Relaxed structures: amorphous SiO2/HfO2 with an oxide layer of 75% In and 25% Sc

Each slab has the added oxide between SiO2 below and HfO2 above. Learned potentials melted, quenched and relaxed it. DFT then relaxed only its middle, for up to 12 steps.

A slab (Hf24In6O108Sc2Si24), relaxed in r2SCAN:
164
Lattice="10.5 0 0 0 10.5 0 0 0 29" pbc="T T F"
O 7.008 1.477 5.255
O 7.602 4.289 5.288
O 7.91 9.407 5.341
O 3.692 1.853 5.456
O 8.846 6.849 5.514
O 3.615 4.779 5.556
O 2.352 7.379 5.631
O 5.194 10.15 5.659
O 0.074 8.82 5.864
Si 6.789 10.482 5.9
Si 7.038 2.917 6.025
O 2.514 9.981 5.957
Si 9.007 8.393 6.066
Si 3.836 0.393 6.209
Si 3.943 3.288 6.21
Si 7.943 5.652 6.161
Si 2.973 6.073 6.378
Si 1.629 8.667 6.352
O 6.534 6.389 6.473
O 5.534 3.272 6.566
O 1.665 5.462 7.13
O 8.116 2.613 7.191
O 2.869 3.189 7.44
O 4.109 6.675 7.384
O 8.678 5.124 7.525
O 6.96 10.434 7.52
O 0.127 3.354 7.743
O 8.649 8.45 7.665
O 3.984 0.674 7.815
Si 5.672 6.67 7.804
Si 1.584 4.051 7.908
Si 9.042 3.619 8.039
O 1.655 8.47 7.978
Si 7.398 9.168 8.441
O 6.181 8.06 8.5
O 5.913 5.393 8.772
Si 3.327 0.361 9.302
Si 2.681 8.003 9.35
O 1.657 4.306 9.521
O 3.656 9.282 9.537
O 1.698 0.472 9.634
O 8.826 3.574 9.616
O 3.662 6.68 9.732
O 7.758 9.819 9.822
O 4.311 4.007 10.105
Si 4.843 5.535 10.059
O 4.119 1.336 10.328
O 1.658 7.934 10.623
O 10.133 1.601 10.755
Si 0.661 0.352 10.928
Si 9.438 3.022 10.999
Si 4.149 2.752 11.128
Si 1.639 4.194 11.134
O 10.033 9.644 11.082
Si 8.433 9.444 11.212
O 5.611 5.891 11.423
O 0.103 3.962 11.628
O 8.039 7.891 11.576
O 2.628 3.037 11.701
O 2.064 5.601 11.825
Si 1.371 7.048 11.94
O 8.137 3.059 11.95
O 10.291 6.918 12.136
O 1.577 0.276 12.238
O 5.361 2.785 12.209
O 7.568 10.255 12.311
In 6.604 4.519 12.503
Si 8.849 7.146 12.779
O 8.244 5.712 13.177
In 7.332 1.663 13.262
O 1.819 7.707 13.393
In 6.43 9.057 13.656
O 9.274 1.218 13.888
O 4.763 7.961 13.922
O 8.594 8.201 14.028
In 1.599 9.944 14.036
O 5.852 0.516 14.11
O 7.209 3.66 14.412
In 9.164 4.631 14.841
O 0.151 6.062 14.846
Si 1.382 7.079 14.933
O 4.418 3.272 15.229
O 3.284 10.384 15.159
Si 9.719 1.129 15.399
Hf 4.727 1.343 15.511
O 0.748 0.641 15.634
O 2.735 6.417 15.559
O 1.053 8.517 15.638
Hf 4.678 7.647 15.838
O 6.467 8.591 15.927
O 9.566 2.662 16.074
O 1.692 3.577 16.104
O 5.176 5.762 16.099
In 8.52 8.47 16.093
O 8.732 0.143 16.33
O 6.518 1.945 16.32
O 8.007 5.545 16.336
Hf 6.416 4.081 16.351
Hf 3.32 4.567 16.425
Sc 2.311 10.236 16.992
O 4.209 0.713 17.368
O 3.537 8.426 17.459
Hf 0.57 2.965 17.592
O 4.878 3.71 17.658
Hf 7.868 1.565 17.766
O 9.147 7.636 17.816
O 7.741 3.545 17.967
O 1.891 1.415 18.151
O 10.332 4.718 18.23
O 2.8 4.862 18.421
Hf 8.417 5.564 18.366
O 9.764 1.541 18.498
O 6.481 5.62 18.837
O 1.358 9.494 18.869
O 6.586 0.859 19.03
Hf 4.699 1.141 19.23
Hf 4.754 4.792 19.36
Hf 2.999 8.194 19.384
O 1.343 7.015 19.55
Hf 10.199 8.17 19.455
Hf 0.706 0.918 19.767
Sc 1.233 4.953 19.815
O 0.872 2.975 19.886
O 9.272 6.452 20.05
O 4.035 6.58 20.025
O 3.917 9.968 19.993
O 4.294 2.936 20.072
O 9.677 9.994 20.099
O 2.549 1.242 21.665
O 7.799 1.225 21.664
O 2.55 4.736 21.658
O 7.799 4.726 21.659
O 2.549 8.245 21.661
O 7.799 8.229 21.662
O 5.079 1.234 21.857
O 10.328 1.236 21.86
O 5.078 4.733 21.854
O 10.328 4.733 21.86
O 5.078 8.236 21.856
O 10.326 8.238 21.861
Hf 3.963 2.984 22.143
Hf 9.214 2.983 22.145
Hf 3.966 6.485 22.139
Hf 9.216 6.482 22.145
Hf 3.962 9.986 22.146
Hf 9.212 9.985 22.148
Hf 6.548 1.228 23.248
Hf 1.304 4.736 23.246
Hf 6.551 4.728 23.244
Hf 1.301 8.239 23.248
Hf 6.549 8.229 23.247
Hf 1.299 1.238 23.251
O 2.597 2.991 23.62
O 7.843 2.977 23.616
O 2.599 6.488 23.612
O 7.848 6.473 23.617
O 2.594 9.99 23.621
O 7.843 9.974 23.622
O 0.153 2.988 23.676
O 5.402 2.982 23.671
O 0.159 6.488 23.671
O 5.406 6.482 23.668
O 0.152 9.99 23.677
O 5.401 9.981 23.674

A slab (Hf24In6O108Sc2Si24), relaxed in r2SCAN:
164
Lattice="10.5 0 0 0 10.5 0 0 0 29" pbc="T T F"
O 0.666 5.363 5.285
O 9.705 2.914 5.367
O 4.953 0.424 5.725
O 2.442 7.147 5.654
O 10.183 0.298 5.793
O 7.594 1.298 5.805
O 0.193 8.203 5.891
O 2.316 9.972 5.891
Si 9.18 1.547 6.143
Si 10.303 4.247 6.1
O 4.221 5.457 6.133
Si 0.956 6.766 6.108
O 5.508 2.968 6.26
Si 6.073 1.426 6.407
O 6.653 5.391 6.398
O 4.506 8.368 6.353
Si 0.749 9.684 6.357
Si 3.874 9.891 6.428
O 9.153 5.271 6.559
Si 3.725 6.947 6.59
Si 5.353 4.503 6.777
O 0.578 3.699 7.421
Si 7.882 5.614 7.403
O 9.308 1.839 7.742
O 0.909 6.389 7.707
O 6.154 0.969 7.973
O 0.769 9.697 7.99
O 3.804 10.355 7.992
O 7.91 7.113 8.054
O 3.369 6.848 8.186
O 5.13 4.514 8.398
Si 10.492 2.656 8.517
O 7.689 4.542 8.625
Si 4.909 0.551 8.942
O 1.204 1.643 8.895
Si 2.011 6.292 8.893
Si 1.003 0.081 9.315
Si 6.319 4.654 9.474
O 2.25 4.851 9.623
O 4.359 1.91 9.659
Si 7.652 7.124 9.683
O 9.929 3.429 9.805
O 6.375 6.154 10.018
O 1.522 7.266 10.102
O 2.26 10.09 10.224
O 5.353 10.139 10.202
O 10.209 0.027 10.314
O 9.03 6.57 10.343
O 6.191 3.59 10.644
O 7.218 8.362 10.597
Si 4.934 2.646 10.997
Si 2.421 4.449 11.197
Si 10.018 3.497 11.426
O 3.697 3.55 11.524
Si 1.559 7.111 11.706
O 1.088 3.769 11.765
Si 2.382 9.982 11.837
Si 5.354 10.459 11.813
Si 10.131 0.53 11.862
Si 9.161 6.279 11.939
O 5.548 1.559 12.02
O 9.599 2.048 11.974
O 2.646 5.89 12.017
O 9.08 4.653 12.062
Si 6.723 7.992 12.155
O 1.248 0.505 12.446
O 0.17 6.677 12.371
O 1.964 8.504 12.382
O 3.848 10.233 12.368
O 5.436 7.139 12.511
O 6.407 9.549 12.62
O 8.062 7.167 12.75
O 9.475 10.087 12.925
In 4.304 5.864 13.742
O 5.205 4.128 14.019
Hf 0.396 10.046 14.486
O 10.15 3.136 14.915
O 2.135 5.025 14.946
O 3.554 7.33 14.948
O 10.407 8.223 14.877
O 2.196 10.271 15.232
In 1.357 6.873 15.464
O 2.933 2.266 15.639
In 4.915 2.871 15.55
O 9.777 0.446 15.749
O 6.622 1.684 15.678
In 8.553 2.233 15.708
Hf 1.333 3.435 15.821
O 6.749 6.432 15.889
Sc 8.512 7.761 15.967
In 5.173 8.009 15.998
O 6.844 9.218 16.13
O 9.867 6.156 16.225
Hf 2.828 0.54 16.991
O 4.746 1.499 17.341
O 0.969 1.827 17.296
O 4.402 9.547 17.268
O 4.729 4.167 17.442
O 1.92 7.07 17.429
O 9.079 8.932 17.437
Hf 6.371 0.25 17.463
O 8.205 3.934 17.461
Hf 6.549 5.324 17.58
O 8.233 1.197 17.683
O 1.259 4.414 17.679
O 1.369 9.756 17.703
Hf 10.093 0.216 17.891
O 4.983 6.731 17.922
Hf 9.793 5.52 18.091
Hf 3.157 5.678 18.204
O 7.957 6.508 18.333
O 2.907 1.75 18.992
Hf 4.693 2.764 19.107
Hf 1.432 8.284 19.149
Hf 8.163 2.705 19.205
Hf 1.214 2.847 19.167
Sc 8.517 8.238 19.237
In 4.657 8.438 19.183
O 6.604 9.365 19.218
O 6.386 1.654 19.268
O 10.304 6.991 19.252
O 10.016 1.693 19.386
O 6.489 4.25 19.518
O 3.05 4.208 19.62
O 9.927 4.168 19.624
O 2.981 6.922 19.658
O 10.103 9.549 19.657
O 2.987 9.553 19.712
O 1.267 3.079 21.297
O 4.77 3.077 21.292
O 8.269 3.081 21.292
O 1.276 8.33 21.279
O 4.77 8.328 21.29
O 8.269 8.331 21.283
O 1.274 0.36 21.476
O 4.774 0.356 21.489
O 8.271 0.358 21.483
O 1.275 5.605 21.481
O 4.773 5.604 21.482
O 8.273 5.608 21.48
Hf 3.023 4.489 21.776
Hf 6.523 4.491 21.771
Hf 10.022 4.493 21.776
Hf 3.022 9.742 21.768
Hf 6.523 9.742 21.773
Hf 10.023 9.745 21.762
Hf 1.272 1.824 22.877
Hf 4.774 1.828 22.878
Hf 8.273 1.829 22.876
Hf 1.276 7.082 22.865
Hf 4.774 7.075 22.872
Hf 8.274 7.08 22.868
O 6.521 3.122 23.247
O 3.017 8.373 23.243
O 6.526 8.371 23.245
O 10.024 8.376 23.233
O 3.019 0.679 23.296
O 6.525 0.679 23.304
O 10.025 0.681 23.293
O 3.022 3.121 23.252
O 10.016 3.125 23.254
O 3.025 5.931 23.297
O 6.524 5.929 23.296
O 10.025 5.936 23.295

A slab (Hf24In6O108Sc2Si24), relaxed in r2SCAN:
164
Lattice="10.5 0 0 0 10.5 0 0 0 29" pbc="T T F"
O 9.567 7.525 5.093
O 6.724 8.22 5.072
O 1.742 6.793 5.549
O 4.538 7.1 5.593
Si 8.147 7.855 5.861
Si 5.357 8.448 6.01
Si 0.199 6.823 6.071
O 7.968 3.675 6.242
O 10.166 5.298 6.321
Si 3.17 6.574 6.321
O 4.016 9.436 6.352
O 6.979 1.038 6.534
O 5.403 3.307 6.521
O 3.407 5.007 6.573
O 8.493 9.266 6.643
O 7.877 6.436 6.705
Si 6.842 2.643 6.869
Si 8.683 5.002 6.927
O 6.141 8.973 7.367
Si 7.304 10.127 7.355
Si 4.506 4.257 7.488
O 0.11 7.643 7.473
O 3.148 7.397 7.726
Si 3.329 9.028 7.8
O 1.824 9.548 8.05
O 5.345 5.358 8.402
O 6.963 2.756 8.479
O 3.683 3.305 8.499
O 8.854 4.557 8.5
Si 0.592 8.653 8.637
O 7.638 0.006 8.881
O 9.391 1.949 9.127
O 4.172 9.455 9.116
O 10.077 9.801 9.12
Si 8.335 3.185 9.207
Si 9.025 0.403 9.58
Si 5.434 5.822 9.988
O 0.704 7.702 9.984
Si 3.442 3.703 10.056
O 2.1 4.627 10.233
O 4.789 7.253 10.287
Si 4.568 8.85 10.577
O 4.644 4.598 10.697
O 6.922 5.936 10.658
O 7.931 3.341 10.758
O 3.249 2.382 10.903
O 8.566 0.199 11.106
O 6.034 9.454 11.117
O 10.332 3.994 11.378
Si 0.169 7.49 11.519
O 3.345 9.089 11.546
Si 1.282 4.662 11.613
O 9.066 7.057 11.595
Si 7.242 10.173 11.902
Si 8.917 3.608 11.986
Si 7.716 6.273 12.022
O 0.971 6.159 12.162
O 1.281 1.343 12.253
Si 2.61 2.224 12.387
O 0.395 8.741 12.446
In 1.954 9.996 12.678
O 6.762 0.982 12.752
O 2.079 3.822 12.793
O 8.239 4.868 12.798
O 7.901 9.174 13.04
O 8.948 2.454 13.067
O 3.703 1.45 13.254
O 6.753 6.635 13.305
Si 7.746 1.675 13.825
O 4.368 9.052 14.072
O 4.881 4.478 14.439
Si 8.561 9.496 14.477
Sc 6.834 4.877 14.636
O 8.548 0.588 14.724
In 5.745 7.82 14.746
O 6.964 2.721 14.758
O 1.668 0.175 14.93
In 1.108 5.451 14.93
O 1.849 7.297 14.865
In 4.001 0.314 15.046
O 9.947 8.898 15.1
O 7.553 8.718 15.524
O 3.356 2.439 15.717
O 0.293 3.642 15.66
Si 4.034 3.941 15.684
O 9.702 6.019 15.812
Hf 1.474 8.873 15.87
O 6.004 0.542 15.95
O 6.455 6.277 16.064
Sc 1.429 2.043 16.204
O 2.838 4.903 16.214
O 3.315 9.489 16.539
Hf 9.051 7.732 16.674
Hf 6.51 2.331 16.802
O 7.76 4.022 16.807
O 5.103 3.867 16.947
Hf 9.875 4.551 17.416
O 0.354 8.287 17.46
In 6.515 10.032 17.793
O 1.52 0.873 17.913
O 7.821 1.267 17.898
O 1.195 3.374 17.978
Hf 6.5 5.319 17.979
O 4.897 1.323 18.069
O 8.475 6.161 18.092
O 0.951 5.874 18.16
O 4.521 6.045 18.213
O 7.92 8.605 18.16
Hf 2.705 4.937 18.358
In 3.341 10.23 18.48
O 5.175 9.042 18.905
O 9.339 3.531 19.037
O 6.442 3.517 19.132
Hf 1.291 2.043 19.538
O 2.69 8.497 19.453
O 3.136 3.413 19.572
Hf 0.937 7.481 19.601
Hf 8.249 2.07 19.705
Hf 4.471 7.397 19.706
Hf 4.887 2.339 19.75
Hf 8.406 7.446 19.789
O 6.439 6.44 19.949
O 9.946 8.674 19.963
O 2.798 6.1 20.141
O 2.977 0.951 20.183
O 10.008 1.148 20.152
O 6.438 1.061 20.259
O 9.91 6.161 20.256
O 1.171 2.138 21.83
O 4.682 2.139 21.827
O 8.176 2.145 21.827
O 1.179 7.388 21.822
O 4.674 7.39 21.825
O 8.175 7.393 21.822
O 1.177 4.858 22.018
O 4.675 4.861 22.015
O 8.176 4.865 22.022
O 1.174 10.11 22.019
O 4.675 10.112 22.024
O 8.175 10.116 22.018
Hf 2.925 0.725 22.31
Hf 6.425 0.731 22.312
Hf 9.925 0.73 22.311
Hf 2.926 5.976 22.305
Hf 6.425 5.979 22.305
Hf 9.927 5.977 22.305
Hf 1.175 3.391 23.413
Hf 4.676 3.393 23.409
Hf 8.175 3.392 23.414
Hf 1.174 8.638 23.408
Hf 4.674 8.639 23.411
Hf 8.174 8.643 23.407
O 2.927 2.096 23.779
O 6.429 2.098 23.787
O 9.922 2.097 23.788
O 2.926 4.538 23.835
O 6.423 4.541 23.834
O 9.926 4.54 23.837
O 2.925 7.344 23.78
O 6.424 7.347 23.779
O 9.927 7.346 23.776
O 2.922 9.786 23.838
O 6.425 9.789 23.837
O 9.923 9.788 23.835

A slab (Hf24In6O108Sc2Si24), relaxed in r2SCAN:
164
Lattice="10.5 0 0 0 10.5 0 0 0 29" pbc="T T F"
O 8.241 4.316 5.333
O 5.349 4.508 5.465
O 0.232 5.026 5.452
O 10.277 2.437 5.854
O 2.716 5.594 5.866
O 0.695 7.567 5.922
Si 9.689 3.949 6.038
Si 6.854 4.629 6.147
O 0.072 10.287 6.101
O 8.18 1.117 6.294
Si 1.188 6.043 6.269
O 2.595 9.152 6.281
Si 3.985 4.705 6.391
O 5.634 1.477 6.514
O 3.477 3.138 6.629
Si 0.996 9.025 6.589
Si 9.772 1.103 6.652
O 6.851 6.189 6.657
O 5.046 8.304 7.094
Si 7.044 1.832 7.209
Si 4.295 1.884 7.326
O 6.988 3.467 7.299
Si 3.743 9.258 7.43
O 3.729 0.395 7.644
O 4.532 5.652 7.641
Si 5.669 6.847 7.596
O 9.613 4.097 7.665
O 0.929 5.877 7.88
O 0.747 9.041 8.199
O 9.845 1.242 8.304
O 7.288 1.22 8.705
O 4.702 2.615 8.711
Si 10.188 5.199 8.704
O 3.22 8.6 8.823
O 8.946 6.193 8.988
O 6.398 7.083 9.021
Si 1.722 8.502 9.436
Si 8.72 1.195 9.466
O 3.17 4.736 9.739
Si 7.691 6.669 9.909
Si 4.005 3.331 10.017
O 0.462 4.73 10.047
O 1.695 7.021 10.173
O 8.728 10.349 10.324
O 8.983 2.448 10.46
Si 1.895 5.415 10.507
O 1.373 9.642 10.519
O 2.919 2.383 10.739
O 8.252 7.877 10.795
O 7.182 5.547 10.943
O 5.291 3.687 10.956
Si 8.576 9.279 11.499
Si 6.384 4.475 11.839
Si 8.938 2.721 12.064
O 2.065 4.982 12.095
Si 1.014 9.658 12.092
O 9.963 9.204 12.33
Sc 1.897 2.458 12.36
O 7.55 3.503 12.419
O 7.315 9.551 12.502
O 10.3 3.5 12.552
O 1.881 8.382 12.62
O 1.375 0.588 12.734
O 8.844 1.33 12.859
O 5.643 5.053 13.161
O 3.725 2.775 13.374
O 4.023 7.007 13.588
In 3.458 4.856 13.697
Si 2.563 7.637 13.832
In 0.009 4.907 14.138
Si 7.058 9.4 14.077
O 5.663 10.27 14.432
In 5.141 1.979 14.521
O 1.753 6.389 14.558
O 7.079 7.835 14.554
In 8.923 1.361 14.846
O 1.538 3.507 14.787
Sc 5.697 6.337 14.824
O 9.572 6.492 14.994
O 2.565 8.785 15.015
O 8.28 9.881 15.032
O 9.127 3.528 15.166
O 6.896 2.367 15.526
O 4.318 4.88 15.676
O 0.203 0.926 15.911
O 3.603 1.206 15.87
O 6.968 5.117 15.896
Hf 4.216 9.648 15.868
Si 7.742 3.734 16.026
O 4.978 7.836 16.137
Hf 8.639 7.776 16.112
Hf 1.777 2.282 16.237
In 1.666 7.543 16.531
O 10.417 8.82 16.613
Si 10.293 10.384 17.169
O 8.348 3.436 17.548
O 2.99 9.162 17.532
O 5.314 10.095 17.541
O 8.776 0.073 17.608
O 3.197 3.065 17.628
O 0.966 5.944 17.6
O 7.3 8.266 17.643
Hf 4.536 4.812 17.661
O 8.873 6.349 17.676
O 0.702 3.074 17.793
O 3.369 6.564 17.829
O 0.933 0.323 18.23
In 4.73 1.471 18.233
Hf 9.969 4.735 18.214
O 5.777 3.315 18.304
Hf 4.973 8.036 18.25
O 5.842 6.122 18.49
Hf 7.601 9.929 19.218
Hf 7.628 6.835 19.259
Hf 7.525 2.77 19.384
Hf 2.084 3.162 19.386
Hf 2.023 6.451 19.394
O 1.013 8.14 19.351
Hf 2.164 9.702 19.352
O 6.36 1.092 19.47
O 3.175 1.265 19.695
O 3.434 4.672 19.674
O 0.809 4.744 19.794
O 8.557 4.757 19.774
O 3.565 8.194 19.848
O 6.229 8.427 19.777
O 8.814 1.336 19.86
O 8.822 8.37 19.866
O 2.336 3.017 21.467
O 7.585 3.011 21.468
O 2.335 6.512 21.467
O 7.584 6.514 21.467
O 2.334 10.011 21.466
O 7.584 10.013 21.468
O 4.863 3.012 21.665
O 10.115 3.012 21.663
O 4.863 6.514 21.662
O 10.113 6.508 21.664
O 4.864 10.013 21.664
O 10.111 10.011 21.664
Hf 3.752 1.262 21.948
Hf 9 1.262 21.95
Hf 3.75 8.263 21.949
Hf 8.999 8.259 21.949
Hf 3.75 4.763 21.95
Hf 9 4.76 21.951
Hf 1.088 3.011 23.053
Hf 6.337 3.012 23.054
Hf 1.087 6.509 23.054
Hf 6.336 6.512 23.052
Hf 1.086 10.01 23.051
Hf 6.338 10.012 23.055
O 2.384 1.263 23.419
O 7.634 1.265 23.425
O 2.383 4.765 23.426
O 7.631 4.763 23.422
O 2.384 8.262 23.424
O 7.635 8.262 23.426
O 5.192 1.262 23.479
O 10.442 1.262 23.477
O 5.19 4.763 23.477
O 10.441 4.76 23.48
O 5.193 8.264 23.476
O 10.443 8.26 23.474

A slab (Hf24In6O108Sc2Si24), relaxed in r2SCAN:
164
Lattice="10.5 0 0 0 10.5 0 0 0 29" pbc="T T F"
O 6.974 1.133 5.29
O 1.548 0.157 5.514
O 4.211 0.313 5.471
O 9.504 0.503 5.48
O 8.792 3.213 5.48
Si 8.408 1.641 5.879
O 10.424 8.464 6.008
Si 5.689 0.572 6.141
O 9.564 5.928 6.128
Si 2.854 0.858 6.186
Si 0.152 10.073 6.174
O 3.076 2.492 6.261
Si 8.686 4.574 6.425
O 7.142 5.053 6.407
O 6.045 9.573 6.635
Si 9.586 7.378 6.905
O 4.683 4.481 7.024
O 8.088 7.968 7.004
O 5.433 1.809 7.177
Si 4.251 2.934 7.323
O 8.391 1.663 7.513
Si 5.97 5.375 7.47
O 5.741 6.997 7.55
Si 6.633 8.383 7.548
O 2.651 0.529 7.797
O 0.215 10.229 7.809
O 0.504 2.255 7.852
O 9.149 4.119 7.919
Si 9.465 2.589 8.315
Si 1.196 0.878 8.43
O 10.138 7.206 8.439
O 3.826 2.789 8.863
O 6.43 4.784 8.906
O 6.766 9.087 8.99
O 9.3 2.537 9.919
O 0.891 0.766 10.046
Si 10.251 7.301 9.992
O 0.444 8.732 10.319
Si 3.499 3.281 10.351
O 8.725 7.185 10.442
Si 7.169 9.763 10.421
Si 6.035 4.781 10.534
O 8.766 10.257 10.47
O 1.984 3.657 10.635
O 4.435 4.585 10.585
O 0.716 6.185 10.622
O 6.122 0.463 10.751
Si 10.359 10.137 10.795
O 3.874 1.964 11.22
In 0.305 2.788 11.185
O 6.501 6.184 11.152
O 6.994 8.691 11.626
Si 4.843 0.759 11.733
O 6.527 3.677 11.713
Si 7.651 7.202 11.654
O 3.951 9.952 11.973
Si 1.231 6.203 12.164
O 2.812 6.184 12.294
O 0.334 10.349 12.32
O 0.395 4.951 12.81
O 0.745 7.621 12.851
In 2.264 9.209 12.86
O 8.538 7.004 12.973
O 5.474 1.558 13.066
Si 5.837 3.186 13.126
O 0.167 2.475 13.234
O 4.393 3.912 13.457
O 6.166 6.123 13.817
In 4.121 6.152 13.823
Si 0.435 3.884 14.055
Hf 9.659 8.098 14.217
O 2.481 0.507 14.345
Sc 0.128 0.607 14.368
O 3.346 8.078 14.413
In 3.232 2.433 14.455
O 6.671 3.327 14.54
O 8.934 9.967 14.506
O 1.872 3.939 14.753
O 0.846 9.207 14.9
O 9.65 4.18 15.007
Si 6.607 6.621 15.269
O 7.521 7.963 15.263
O 10.168 6.709 15.567
Hf 2.698 9.389 15.808
O 0.459 1.6 15.948
Si 6.282 2.658 15.983
Si 9.349 5.39 16.015
O 7.189 1.33 16.148
O 4.648 2.417 16.055
O 5.173 6.614 16.057
In 7.566 9.828 16.122
O 7.722 5.706 16.204
O 4.403 10.197 16.445
O 6.582 3.419 17.409
O 2.166 0.048 17.537
O 9.928 5.14 17.509
O 2.296 8.043 17.497
O 9.149 10.469 17.6
Hf 3.973 1.195 17.706
O 6.477 8.703 17.767
Hf 0.557 1.432 17.87
O 2.352 2.562 17.879
In 4.147 6.938 17.86
O 9.439 2.639 17.978
O 9.402 7.709 18.05
O 2.61 5.529 18.113
Sc 7.798 1.492 18.244
Hf 0.76 6.646 18.214
Hf 7.507 6.913 18.302
O 5.84 1.003 18.429
O 5.693 5.9 18.701
Hf 2.354 3.945 19.343
Hf 6.146 4.065 19.321
Hf 2.335 9.385 19.315
Hf 9.355 9.363 19.344
Hf 9.524 4.037 19.379
O 7.941 5.293 19.401
Hf 5.873 9.731 19.45
O 3.889 0.156 19.524
O 0.562 10.482 19.456
O 7.749 0.036 19.737
O 4.276 3.248 19.669
O 0.661 5.276 19.659
O 4.163 8.136 19.667
O 0.714 2.735 19.835
O 0.814 7.941 19.79
O 7.708 2.821 19.878
O 7.64 8.01 19.926
O 2.449 3.956 21.497
O 5.961 3.954 21.5
O 9.457 3.956 21.5
O 2.453 9.203 21.492
O 5.961 9.204 21.494
O 9.456 9.204 21.493
O 2.451 1.427 21.692
O 5.957 1.426 21.689
O 9.454 1.427 21.695
O 2.455 6.676 21.692
O 5.953 6.674 21.689
O 9.453 6.675 21.693
Hf 0.703 2.543 21.983
Hf 4.204 2.54 21.976
Hf 7.706 2.544 21.981
Hf 0.703 7.79 21.974
Hf 4.205 7.79 21.977
Hf 7.704 7.792 21.975
Hf 2.453 5.204 23.084
Hf 5.954 5.207 23.083
Hf 9.453 5.205 23.086
Hf 2.453 10.451 23.079
Hf 5.956 10.455 23.079
Hf 9.454 10.452 23.08
O 4.201 3.909 23.448
O 0.706 9.155 23.449
O 4.205 9.158 23.448
O 0.703 1.098 23.51
O 4.205 1.099 23.502
O 7.703 1.101 23.509
O 0.706 3.908 23.46
O 7.709 3.91 23.458
O 0.702 6.352 23.507
O 4.205 6.352 23.51
O 7.7 6.353 23.507
O 7.707 9.158 23.45

A slab (Hf24In6O108Sc2Si24), relaxed in r2SCAN:
164
Lattice="10.5 0 0 0 10.5 0 0 0 29" pbc="T T F"
O 3.003 5.303 5.294
O 2.218 7.992 5.327
O 0.328 6.162 5.527
O 0.389 10.054 5.564
O 3.948 2.685 5.848
Si 1.937 6.441 5.832
O 3.007 0.001 5.857
O 8.006 0.011 5.985
Si 4.059 4.326 6.14
O 5.602 4.932 6.074
O 9.13 8.247 6.053
Si 1.809 9.397 6.09
O 8.254 5.712 6.292
Si 9.46 9.825 6.348
Si 9.542 6.713 6.405
Si 3.913 1.186 6.567
O 5.473 0.71 6.722
Si 6.841 5.403 7.072
Si 6.946 0.243 7.229
O 2.064 6.485 7.457
O 3.537 4.511 7.621
O 1.465 8.93 7.652
O 9.767 10.467 7.838
O 6.519 6.773 7.895
O 10.076 6.903 7.932
O 3.166 1.264 8.012
O 7.048 4.171 8.127
O 6.835 9.361 8.099
O 7.665 1.368 8.18
Si 1.074 7.456 8.293
O 1.364 4.3 8.848
Si 9.141 1.09 8.854
Si 2.85 4.913 8.997
Si 6.793 7.977 8.954
O 10.055 2.446 9.09
O 5.254 2.471 9.18
Si 4.091 1.343 9.366
Si 6.49 3.474 9.483
O 3.049 6.447 9.561
O 4.725 10.407 9.686
Si 0.318 3.672 9.906
O 0.761 7.553 9.888
O 7.886 7.428 10.037
O 5.514 8.07 10.001
O 9.018 0.25 10.218
O 3.495 4.159 10.283
O 7.597 2.725 10.377
O 5.984 4.718 10.51
O 10.114 5.064 10.48
O 3.154 1.624 10.599
Si 4.746 9.253 10.829
Si 0.24 6.481 11.015
Si 3.029 6.97 11.11
O 1.083 3.1 11.205
O 3.277 8.554 11.157
O 0.933 0.516 11.354
Si 4.571 4.623 11.389
Si 9.841 0.488 11.58
Si 1.927 1.772 11.578
O 4.282 6.189 11.842
O 1.668 6.397 11.844
In 7.154 6.528 11.766
Si 7.866 2.565 11.996
O 9.611 7.077 12.031
O 9.343 1.89 12.189
O 5.385 9.688 12.21
O 8.029 4.09 12.524
O 9.534 9.777 12.544
O 4.637 3.709 12.667
O 6.811 1.676 12.808
O 2.531 1.774 13.043
Si 9.252 8.335 13.094
O 7.661 8.133 13.289
O 6.566 5.807 13.649
Sc 5.994 0.18 13.807
O 10.324 4.709 14.211
O 10.129 8.111 14.397
Hf 8.048 4.307 14.5
Si 2.942 1.873 14.588
In 4.794 4.445 14.559
O 4.322 1.078 14.901
O 2.88 3.463 15.039
In 6.701 7.362 15.174
O 7.453 0.043 15.278
O 1.549 1.375 15.313
O 9.069 2.602 15.259
Hf 0.054 6.408 15.26
O 5.272 8.902 15.321
O 6.437 3.591 15.421
Hf 0.503 3.239 15.529
O 8.451 6.013 15.709
O 1.945 6.609 15.789
O 4.972 6.096 15.889
In 3.579 7.819 15.872
Hf 8.533 0.988 16.544
O 0.299 4.853 16.66
Sc 4.802 0.265 16.894
O 3.061 9.541 16.89
O 9.957 10.14 17.141
In 1.453 0.464 17.253
O 0.036 2.257 17.313
O 10.305 7.322 17.391
O 6.832 1.517 17.528
O 6.915 7.357 17.454
O 3.368 1.532 17.566
Hf 8.68 6.049 17.91
O 3.45 6.862 17.912
Hf 5.344 5.91 17.979
Hf 1.509 6.021 17.989
O 7.2 4.729 18.207
O 4.826 4.094 18.516
O 1.99 4.235 18.65
O 5.15 9.601 18.585
Hf 6.725 2.881 19.003
O 10.002 5.05 18.976
Hf 10.143 8.815 18.953
O 1.388 9.787 19.026
Hf 3.362 2.796 19.104
In 3.204 8.717 19.074
O 8.385 9.772 19.079
Hf 10.493 3.155 19.16
Hf 6.81 8.615 19.162
O 8.634 2.326 19.511
O 8.561 7.261 19.528
O 5.375 7.045 19.621
O 1.42 7.225 19.575
O 1.557 1.931 19.665
O 5.12 1.861 19.693
O 3.343 8.412 21.242
O 6.846 8.415 21.241
O 10.35 8.412 21.24
O 3.343 3.164 21.259
O 6.84 3.165 21.255
O 10.341 3.166 21.256
O 3.344 0.637 21.446
O 6.843 0.639 21.45
O 10.346 0.639 21.444
O 3.346 5.882 21.442
O 6.844 5.886 21.434
O 10.345 5.885 21.44
Hf 1.595 1.753 21.738
Hf 5.093 1.754 21.742
Hf 8.595 1.754 21.739
Hf 1.596 7 21.722
Hf 5.095 7.001 21.721
Hf 8.595 7.003 21.72
Hf 3.345 4.417 22.84
Hf 6.844 4.421 22.835
Hf 10.343 4.418 22.838
Hf 3.344 9.661 22.83
Hf 6.845 9.663 22.831
Hf 10.346 9.661 22.828
O 1.59 3.119 23.212
O 5.096 3.122 23.216
O 8.592 3.124 23.211
O 1.594 8.364 23.198
O 5.098 8.369 23.193
O 8.597 8.37 23.193
O 1.594 0.306 23.259
O 5.091 0.309 23.265
O 8.598 0.31 23.26
O 1.595 5.562 23.256
O 5.096 5.566 23.256
O 8.591 5.568 23.254
